Relaxed structures from a DFT study of B at the coincidence interface of Cu(111) with N-terminated TiN(111)

They can include metastable forms and reference structures, such as a clean host or a free molecule. Learned potentials proposed many of the starting structures, and made any amorphous part.

A slab (BCu84N36Ti27), relaxed in r2SCAN with the first 30 atoms held:
148
Lattice="7.5849 4.3791 0 -7.5849 4.3791 0 0 0 34.14" pbc="T T F"
Ti -0.851 1.46 12.562
Ti -3.37 2.925 12.562
Ti 1.687 2.925 12.562
Ti -5.908 4.39 12.562
Ti -0.851 4.39 12.562
Ti 4.206 4.39 12.562
Ti -3.38 5.839 12.562
Ti 1.677 5.839 12.562
Ti -0.842 7.304 12.562
N -5.062 2.925 13.506
N -0.005 2.925 13.506
N 5.052 2.925 13.506
N -0.005 0.006 13.638
N -2.534 1.465 13.649
N 2.523 1.465 13.649
N -2.534 4.385 13.638
N 2.523 4.385 13.638
N -0.005 5.844 13.649
Cu -1.256 0.756 15.253
Cu -2.558 2.927 15.253
Cu 2.499 2.927 15.253
Cu -6.316 5.093 15.253
Cu -3.784 5.134 15.253
Cu -1.259 5.093 15.253
Cu 1.273 5.135 15.253
Cu 3.798 5.093 15.253
Cu -0.029 7.306 15.253
Cu -5.062 2.925 15.401
Cu -0.005 2.925 15.401
Cu 5.052 2.925 15.401
N -0.005 0.006 6.502
N -2.533 1.466 6.502
N 2.523 1.466 6.502
N -5.062 2.925 6.501
N -0.005 2.925 6.502
N 5.052 2.925 6.502
N -2.533 4.385 6.502
N 2.523 4.385 6.502
N -0.005 5.845 6.502
Ti 0.838 1.466 7.309
Ti -1.69 2.925 7.309
Ti 3.366 2.925 7.309
Ti -4.219 4.385 7.309
Ti 0.838 4.385 7.309
Ti 5.894 4.385 7.309
Ti -1.691 5.845 7.309
Ti 3.366 5.845 7.309
Ti 0.838 7.305 7.309
N -0.848 1.464 8.846
N -3.375 2.925 8.846
N 1.681 2.925 8.846
N -5.905 4.385 8.846
N -0.848 4.385 8.846
N 4.209 4.385 8.846
N -3.376 5.844 8.846
N 1.68 5.844 8.846
N -0.847 7.304 8.846
Ti -0.004 0.005 9.992
Ti -2.533 1.464 9.992
Ti 2.524 1.464 9.992
Ti -5.061 2.924 9.994
Ti -0.004 2.924 9.994
Ti 5.052 2.924 9.994
Ti -2.532 4.384 9.992
Ti 2.524 4.384 9.992
Ti -0.004 5.843 9.992
N 0.838 1.465 11.236
N -1.69 2.924 11.236
N 3.366 2.924 11.236
N -4.219 4.384 11.236
N 0.838 4.384 11.236
N 5.894 4.384 11.236
N -1.69 5.844 11.237
N 3.367 5.844 11.236
N 0.838 7.304 11.236
Cu -0.005 0.007 17.308
Cu -2.532 4.387 17.308
Cu 2.525 4.383 17.308
Cu -1.282 2.199 17.354
Cu 1.264 2.185 17.353
Cu 3.777 2.196 17.354
Cu -5.055 4.396 17.353
Cu 0.003 4.398 17.354
Cu 5.061 4.396 17.355
Cu -1.261 6.565 17.358
Cu 1.248 6.574 17.354
Cu 3.793 6.562 17.353
Cu -2.532 1.466 19.424
Cu -0.011 1.465 19.406
Cu 2.523 1.467 19.416
Cu -6.332 3.656 19.404
Cu -3.792 3.656 19.401
Cu -1.273 3.664 19.408
Cu 1.264 3.658 19.408
Cu 3.789 3.656 19.408
Cu 6.324 3.66 19.416
Cu -2.53 5.844 19.411
Cu -0.001 5.847 19.431
Cu 2.523 5.835 19.407
Cu -1.265 0.743 21.491
Cu 1.253 0.739 21.462
Cu -2.531 2.931 21.475
Cu -0.008 2.936 21.47
Cu 2.529 2.927 21.473
Cu 5.065 2.929 21.483
Cu -3.79 5.118 21.466
Cu -1.262 5.124 21.493
Cu 1.268 5.114 21.491
Cu 3.794 5.108 21.482
Cu -0.001 7.307 21.5
Cu 2.525 7.298 21.454
Cu 1.245 2.203 23.517
Cu 3.8 2.199 23.532
Cu -5.071 4.377 23.486
Cu -2.528 4.394 23.539
Cu 3.786 6.563 23.526
Cu -0.007 0.009 23.559
Cu -1.276 2.207 23.553
Cu 0 4.391 23.558
Cu 2.53 4.374 23.555
Cu 5.061 4.386 23.559
Cu -1.278 6.57 23.596
Cu 1.263 6.571 23.558
Cu 2.501 1.476 25.51
Cu -3.797 3.639 25.534
Cu -2.526 1.49 25.619
Cu -0.009 1.478 25.609
Cu 1.286 3.649 25.62
Cu -6.317 3.658 25.605
Cu -1.251 3.68 25.616
Cu 3.82 3.657 25.616
Cu 6.322 3.654 25.638
Cu 0.001 5.847 25.635
Cu 2.536 5.838 25.614
Cu -2.594 5.81 25.731
B -4.393 4.809 27.119
Cu 2.646 2.79 27.643
Cu 1.24 0.743 27.686
Cu -1.267 0.798 27.661
Cu -5.039 2.924 27.685
Cu 0.019 2.937 27.653
Cu 5.144 2.985 27.727
Cu -2.556 3.059 27.655
Cu -1.153 5.147 27.721
Cu 1.33 5.08 27.659
Cu 3.813 5.114 27.653
Cu 0.036 7.317 27.674
Cu -3.391 5.312 28.657

A slab (BCu84N36Ti27), relaxed in r2SCAN with the first 30 atoms held:
148
Lattice="7.5849 4.3791 0 -7.5849 4.3791 0 0 0 34.14" pbc="T T F"
Ti -0.851 1.46 12.562
Ti -3.37 2.925 12.562
Ti 1.687 2.925 12.562
Ti -5.908 4.39 12.562
Ti -0.851 4.39 12.562
Ti 4.206 4.39 12.562
Ti -3.38 5.839 12.562
Ti 1.677 5.839 12.562
Ti -0.842 7.304 12.562
N -5.062 2.925 13.506
N -0.005 2.925 13.506
N 5.052 2.925 13.506
N -0.005 0.006 13.638
N -2.534 1.465 13.649
N 2.523 1.465 13.649
N -2.534 4.385 13.638
N 2.523 4.385 13.638
N -0.005 5.844 13.649
Cu -1.256 0.756 15.253
Cu -2.558 2.927 15.253
Cu 2.499 2.927 15.253
Cu -6.316 5.093 15.253
Cu -3.784 5.134 15.253
Cu -1.259 5.093 15.253
Cu 1.273 5.135 15.253
Cu 3.798 5.093 15.253
Cu -0.029 7.306 15.253
Cu -5.062 2.925 15.401
Cu -0.005 2.925 15.401
Cu 5.052 2.925 15.401
N -0.005 0.006 6.502
N -2.533 1.466 6.502
N 2.523 1.466 6.501
N -5.062 2.925 6.501
N -0.005 2.925 6.501
N 5.051 2.925 6.501
N -2.533 4.385 6.502
N 2.523 4.385 6.501
N -0.005 5.845 6.502
Ti 0.838 1.466 7.309
Ti -1.691 2.925 7.309
Ti 3.366 2.925 7.309
Ti -4.219 4.385 7.309
Ti 0.838 4.385 7.309
Ti 5.894 4.385 7.309
Ti -1.691 5.845 7.309
Ti 3.366 5.845 7.309
Ti 0.838 7.305 7.309
N -0.848 1.465 8.846
N -3.375 2.925 8.846
N 1.681 2.925 8.846
N -5.905 4.385 8.846
N -0.848 4.385 8.846
N 4.209 4.385 8.846
N -3.376 5.844 8.846
N 1.68 5.844 8.846
N -0.847 7.304 8.846
Ti -0.005 0.004 9.992
Ti -2.533 1.464 9.992
Ti 2.524 1.464 9.992
Ti -5.061 2.924 9.994
Ti -0.004 2.924 9.994
Ti 5.052 2.924 9.994
Ti -2.533 4.384 9.992
Ti 2.524 4.384 9.992
Ti -0.004 5.843 9.992
N 0.838 1.465 11.237
N -1.69 2.924 11.236
N 3.366 2.924 11.236
N -4.219 4.384 11.236
N 0.838 4.384 11.236
N 5.894 4.384 11.236
N -1.69 5.844 11.237
N 3.366 5.844 11.237
N 0.838 7.304 11.236
Cu -0.004 0.005 17.308
Cu -2.534 4.387 17.309
Cu 2.526 4.386 17.307
Cu -1.282 2.198 17.354
Cu 1.264 2.184 17.353
Cu 3.775 2.198 17.353
Cu -5.054 4.395 17.354
Cu 0.001 4.397 17.353
Cu 5.061 4.397 17.358
Cu -1.263 6.566 17.355
Cu 1.248 6.574 17.354
Cu 3.795 6.564 17.354
Cu -2.53 1.47 19.43
Cu -0.009 1.46 19.405
Cu 2.523 1.466 19.416
Cu -6.328 3.653 19.407
Cu -3.792 3.658 19.41
Cu -1.277 3.663 19.405
Cu 1.264 3.659 19.4
Cu 3.789 3.662 19.41
Cu 6.324 3.659 19.416
Cu -2.536 5.847 19.408
Cu -0.005 5.848 19.422
Cu 2.527 5.84 19.409
Cu -1.264 0.739 21.501
Cu 1.26 0.729 21.464
Cu -5.054 2.921 21.474
Cu -2.53 2.936 21.491
Cu -0.009 2.931 21.452
Cu 2.529 2.932 21.466
Cu 5.06 2.937 21.484
Cu -3.796 5.122 21.476
Cu -1.275 5.126 21.477
Cu 1.265 5.118 21.472
Cu 3.8 5.12 21.491
Cu 0.003 7.306 21.491
Cu 1.249 2.19 23.486
Cu 3.793 2.208 23.539
Cu -5.062 4.376 23.529
Cu -0.02 4.395 23.514
Cu 2.535 4.391 23.532
Cu -0.002 0.003 23.559
Cu -3.788 2.2 23.559
Cu -1.27 2.201 23.558
Cu -2.541 4.398 23.553
Cu 5.043 4.382 23.596
Cu -1.265 6.584 23.557
Cu 1.266 6.568 23.555
Cu 1.233 3.669 25.502
Cu -5.061 5.835 25.54
Cu -2.527 1.465 25.638
Cu 0.004 1.469 25.605
Cu -6.312 3.652 25.616
Cu -3.791 3.681 25.619
Cu -1.275 3.67 25.607
Cu 6.322 3.658 25.634
Cu 0.021 5.841 25.619
Cu 2.556 5.849 25.617
Cu -2.516 5.871 25.615
Cu 3.726 3.624 25.731
B 1.918 2.64 27.119
Cu 1.387 4.965 27.64
Cu -1.225 0.744 27.673
Cu -5.035 2.921 27.654
Cu -0.032 2.93 27.685
Cu -2.532 2.983 27.66
Cu -6.294 5.121 27.687
Cu -1.24 5.125 27.652
Cu -3.808 5.237 27.657
Cu 3.884 5.169 27.73
Cu -2.413 7.33 27.718
Cu 0.071 7.27 27.66
Cu 2.941 3.102 28.657
